Relaxed structures from a DFT study of a free-standing (001) film of 3 cation layers cut from β (C2/m) Ga2O3; indexed on a 12.2 × 3.0 × 5.8 Å cell, bare

They can include metastable forms, forms that only their symmetry keeps from distorting, and reference structures, such as a clean host or a free molecule. Many lattices were held, and may come from another functional. Learned potentials proposed many of the starting structures, and made any amorphous part.

A film (6 Ga and 9 O atoms), relaxed in r2SCAN+rVV10:
15
Lattice="3.0421 0 0 1.521 6.1232 0 0 0 21.8" pbc="T T F"
O 3.037 1.41 7.003
Ga 1.516 0.961 7.753
O 3.038 5.181 8.2
Ga 1.517 4.366 9.038
O 1.516 2.406 9.316
O 3.037 0.344 10.435
O 3.037 4.189 10.495
Ga 3.037 2.302 10.668
Ga 3.037 5.906 11.302
O 1.516 1.921 12.009
O 3.034 5.244 13
Ga 1.514 1.956 13.939
Ga 1.513 5.158 14.056
O 3.034 0.919 14.435
O 1.513 3.543 14.797

A film (6 Ga and 9 O atoms), relaxed in r2SCAN+rVV10:
15
Lattice="3.0421 0 0 1.521 6.1232 0 0 0 21.6" pbc="T T F"
O 2.437 3.527 7.017
O 3.845 5.86 7.785
Ga 3.952 3.786 7.906
Ga 0.777 0.598 8.245
O 1.347 2.119 9.015
O 3.155 4.093 9.846
O 0.272 0.383 10.429
Ga 3.341 2.395 10.626
Ga 3.329 5.553 10.851
O 1.821 2.374 11.816
O 3.34 5.269 12.65
Ga 1.822 2.122 13.708
Ga 1.819 5.266 13.72
O 0.3 1.034 14.089
O 1.815 3.703 14.583

A film (6 Ga and 9 O atoms), relaxed in r2SCAN+rVV10 with its symmetry held:
15
Lattice="3.0421 0 0 1.521 6.1232 0 0 0 21.4" pbc="T T F"
O 3.042 3.381 6.981
O 1.521 5.975 7.454
Ga 1.521 0.773 7.814
Ga 1.521 3.847 7.888
O 1.521 2.132 8.992
O 3.042 4.207 9.532
O 3.042 0.459 10.38
Ga 3.042 2.422 10.395
Ga 3.042 5.615 10.689
O 1.521 2.565 11.6
O 3.042 5.25 12.469
Ga 1.521 2.215 13.483
Ga 1.521 5.317 13.532
O 3.042 1.104 13.827
O 1.521 3.763 14.419
